Relaxed crystal structures

K2MgCrF6 (Pmc21), relaxed in r2SCAN+U:
{"group": "Pmc2_1", "cell": {"a": 4.007, "b": 11.683, "c": 5.81}, "sites": [["K", "2b", 0.5, 0.1308, 0.01], ["K", "2b", 0.5, 0.3785, 0.4712], ["Cr", "2a", 0, 0.1323, 0.5092], ["Mg", "2a", 0, 0.3824, 0.9754], ["F", "2a", 0, 0.0053, 0.2895], ["F", "2a", 0, 0.2582, 0.7381], ["F", "2a", 0, 0.5031, 0.2193], ["F", "2a", 0, 0.7367, 0.7138], ["F", "2b", 0.5, 0.1324, 0.5109], ["F", "2b", 0.5, 0.3829, 0.9716]]}

Rb2MgCrF6 (Pmc21), relaxed in r2SCAN+U:
{"group": "Pmc2_1", "cell": {"a": 4.057, "b": 11.89, "c": 5.921}, "sites": [["Rb", "2b", 0.5, 0.1284, 0.01], ["Rb", "2b", 0.5, 0.3774, 0.4707], ["Cr", "2a", 0, 0.1329, 0.5101], ["Mg", "2a", 0, 0.3821, 0.9749], ["F", "2a", 0, 0.0108, 0.2872], ["F", "2a", 0, 0.2559, 0.7396], ["F", "2a", 0, 0.5032, 0.22], ["F", "2a", 0, 0.7348, 0.7123], ["F", "2b", 0.5, 0.1309, 0.5133], ["F", "2b", 0.5, 0.3817, 0.9698]]}
